Relaxed structures: Im-3m Li(111) on Pn-3m SiC2N4(111)

4 cells of Li(111) on 1 of SiC2N4(111), with [1-10] along [10-1]; the film is strained by −4.4% and −4.4% in the plane and +3.2% along its normal. The learned potential PET-MAD placed the film on the substrate, for up to three pairs of terminations. DFT then relaxed up to 6 Å on each side of the interface, with the rest of the substrate held and the rest of the film rigid, and the same atoms of each slab alone.

The interface (C20Li48N40Si10), relaxed in r2SCAN+rVV10:
118
Lattice="9.3895 0 0 -4.6948 8.1316 0 0 0 43.2" pbc="T T F"
N 8.793 0.703 6.982
C 9.077 0.356 8.077
N -1.151 3.871 8.217
N 6.001 3.001 8.298
C 7.084 3.463 8.281
N 1.425 5.08 8.433
N 3.278 3.529 8.5
C 2.34 4.25 8.479
Si -0.212 5.194 8.453
N -0.926 6.671 8.454
N 4.189 0.91 8.61
C -0.659 7.87 8.555
Si 4.546 2.525 9.05
N -4.589 8.114 9.216
N 4.724 2.707 10.667
Si 0.005 -0.001 10.85
N -0.004 1.574 11.487
N -3.327 7.349 11.492
N 3.327 7.348 11.482
C 0 2.711 11.864
C 4.695 2.711 11.864
C -2.347 6.776 11.864
C 2.347 6.776 11.864
N 0 3.844 12.265
N -1.366 6.21 12.265
N 1.366 6.21 12.265
Si 0 5.421 12.822
N 4.695 2.711 13.066
N 0 5.421 14.495
Si 4.695 2.711 14.739
N 3.329 1.922 15.297
N 6.061 1.922 15.297
N 4.695 4.288 15.297
C 2.347 1.355 15.697
C 7.042 1.355 15.697
C 0 5.421 15.697
C 4.695 5.421 15.697
N 1.366 0.789 16.098
N 8.024 0.789 16.098
N 4.695 6.554 16.098
Si 0 0 16.656
N 0 5.421 16.899
N 0 0 18.329
Si 0 5.421 18.572
N -1.366 4.632 19.13
N 1.366 4.632 19.13
N 0 6.998 19.13
C 0 0 19.531
C 4.695 0 19.531
C -2.347 4.066 19.531
C 2.347 4.066 19.531
N 4.69 1.135 19.922
N 3.327 3.509 19.947
N 6.061 3.51 19.946
Si 4.693 2.705 20.485
N 4.668 8.129 20.738
N 4.703 2.628 22.178
Si 0.069 0.127 22.39
N 0.094 1.708 22.997
N 1.582 5.938 22.962
C 2.516 6.699 22.952
N -3.164 7.716 23.04
C -2.166 7 23.078
C 4.945 3.31 23.164
N 3.464 7.465 23.159
C -0.118 2.871 23.268
N -1.194 6.326 23.253
N -0.332 3.989 23.672
N 5.15 3.835 24.242
Si 0.24 5.672 24.161
Li -2.275 4.496 24.352
Li 1.498 1.037 24.626
Li 3.18 4.497 24.749
Li 5.017 1.579 24.916
Li 3.2 7.992 25.316
Li 0.27 3.662 25.966
Li -1.29 7.235 26.043
Li 5.334 3.955 26.204
Li 1.128 6.231 26.552
Li 2.867 2.186 26.951
Li 7.438 2.137 27.128
Li 5.259 6.648 27.071
Li 5.166 0.757 27.889
Li 0.542 1.107 27.897
Li -1.718 4.976 27.927
Li 3.05 4.826 28.033
Li 2.941 7.636 28.853
Li 5.376 3.476 29.046
Li 0.585 3.676 29.044
Li -1.881 7.677 29.042
Li 0.581 6.35 29.892
Li 2.967 2.228 30.071
Li 7.698 2.168 30.121
Li 5.261 6.223 30.074
Li 0.614 0.848 31.129
Li 5.309 0.848 31.129
Li -1.734 4.914 31.129
Li 2.961 4.914 31.129
Li 0.616 3.56 32.048
Li 5.311 3.56 32.048
Li -1.731 7.626 32.048
Li 2.964 7.626 32.048
Li 2.965 2.208 33.172
Li 7.66 2.208 33.172
Li 0.618 6.274 33.172
Li 5.312 6.274 33.172
Li 0.618 0.852 34.205
Li 5.313 0.852 34.205
Li -1.729 4.918 34.205
Li 2.966 4.918 34.205
Li 0.619 3.566 34.94
Li 5.314 3.566 34.94
Li -1.728 7.632 34.94
Li 2.967 7.632 34.94
Li 2.967 2.212 36.323
Li 7.662 2.212 36.323
Li 0.619 6.277 36.323
Li 5.314 6.277 36.323

The strained slab of Im-3m Li(111) alone (Li48), relaxed in r2SCAN+rVV10:
48
Lattice="9.3895 0 0 -4.6948 8.1316 0 0 0 25.6" pbc="T T F"
Li 0.549 0.852 7.029
Li 5.259 0.864 7.028
Li -1.802 4.902 7.029
Li 2.911 4.912 7.027
Li 0.563 3.56 8.342
Li -1.783 7.622 8.332
Li 2.908 7.62 8.342
Li 5.253 3.56 8.355
Li 2.903 2.202 9.088
Li 7.599 2.204 9.085
Li 0.557 6.273 9.087
Li 5.254 6.275 9.091
Li 0.553 0.856 10.188
Li 5.248 0.853 10.189
Li -1.792 4.917 10.186
Li 2.901 4.917 10.188
Li 0.558 3.563 11.291
Li 5.255 3.564 11.294
Li -1.791 7.625 11.286
Li 2.907 7.626 11.29
Li 2.912 2.204 12.229
Li 7.606 2.204 12.229
Li 0.563 6.273 12.23
Li 5.257 6.271 12.233
Li 0.564 0.851 13.335
Li 5.258 0.851 13.335
Li -1.784 4.917 13.335
Li 2.911 4.917 13.335
Li 0.567 3.563 14.254
Li 5.261 3.563 14.254
Li -1.781 7.629 14.254
Li 2.914 7.629 14.254
Li 2.915 2.211 15.378
Li 7.61 2.211 15.378
Li 0.568 6.277 15.378
Li 5.262 6.277 15.378
Li 0.568 0.855 16.411
Li 5.263 0.855 16.411
Li -1.779 4.921 16.411
Li 2.916 4.921 16.411
Li 0.569 3.569 17.146
Li 5.264 3.569 17.146
Li -1.778 7.635 17.146
Li 2.917 7.635 17.146
Li 2.917 2.215 18.529
Li 7.612 2.215 18.529
Li 0.569 6.281 18.529
Li 5.264 6.281 18.529
